Relaxed crystal structures

TlCuZrTe3 (Cmcm), relaxed in HSEsol:
{"group": "Cmcm", "cell": {"a": 4.081, "b": 14.993, "c": 10.711}, "sites": [["Tl", "4c", 0, 0.2473, 0.25], ["Cu", "4c", 0, 0.5335, 0.25], ["Zr", "4a", 0, 0, 0], ["Te", "4c", 0, 0.9265, 0.25], ["Te", "8f", 0, 0.3675, 0.5528]]}

TlInTe2 (I4/mcm), relaxed in HSEsol:
{"group": "I4/mcm", "cell": {"a": 8.442, "c": 7.163}, "sites": [["Tl", "4a", 0, 0, 0.25], ["In", "4b", 0, 0.5, 0.25], ["Te", "8h", 0.1803, 0.6803, 0]]}

Tl2HgSnTe4 (I-42m), relaxed in HSEsol:
{"group": "I-42m", "cell": {"a": 8.421, "c": 7.164}, "sites": [["Tl", "4c", 0, 0.5, 0], ["Sn", "2a", 0, 0, 0], ["Hg", "2b", 0, 0, 0.5], ["Te", "8i", 0.1811, 0.1811, 0.2399]]}

CsTlIn2Te4 (I422), relaxed in HSEsol:
{"group": "I422", "cell": {"a": 8.742, "c": 7.321}, "sites": [["Tl", "2a", 0, 0, 0], ["Cs", "2b", 0, 0, 0.5], ["In", "4c", 0, 0.5, 0], ["Te", "8j", 0.1716, 0.6716, 0.25]]}

RbTlIn2Te4 (I422), relaxed in HSEsol:
{"group": "I422", "cell": {"a": 8.585, "c": 7.262}, "sites": [["Tl", "2a", 0, 0, 0], ["Rb", "2b", 0, 0, 0.5], ["In", "4c", 0, 0.5, 0], ["Te", "8j", 0.1757, 0.6757, 0.25]]}

TlCu2Te2 (I4/mmm), relaxed in HSEsol:
{"group": "I4/mmm", "cell": {"a": 3.958, "c": 15.156}, "sites": [["Tl", "2a", 0, 0, 0], ["Cu", "4d", 0, 0.5, 0.25], ["Te", "4e", 0, 0, 0.361]]}

LiTlMgTe2 (I-4m2), relaxed in HSEsol:
{"group": "I-4m2", "cell": {"a": 4.459, "c": 14.507}, "sites": [["Tl", "2a", 0, 0, 0], ["Li", "2c", 0, 0.5, 0.25], ["Mg", "2d", 0, 0.5, 0.75], ["Te", "4e", 0, 0, 0.3646]]}

LiTlHgTe2 (I-4m2), relaxed in HSEsol:
{"group": "I-4m2", "cell": {"a": 4.416, "c": 14.755}, "sites": [["Tl", "2a", 0, 0, 0], ["Li", "2c", 0, 0.5, 0.25], ["Hg", "2d", 0, 0.5, 0.75], ["Te", "4e", 0, 0, 0.3704]]}

TlAgTe (Pnma), relaxed in HSEsol:
{"group": "Pnma", "cell": {"a": 8.37, "b": 4.841, "c": 8.042}, "sites": [["Tl", "4c", -0.0094, 0.25, 0.6867], ["Ag", "4c", 0.1688, 0.25, 0.0917], ["Te", "4c", 0.8058, 0.25, 0.0903]]}
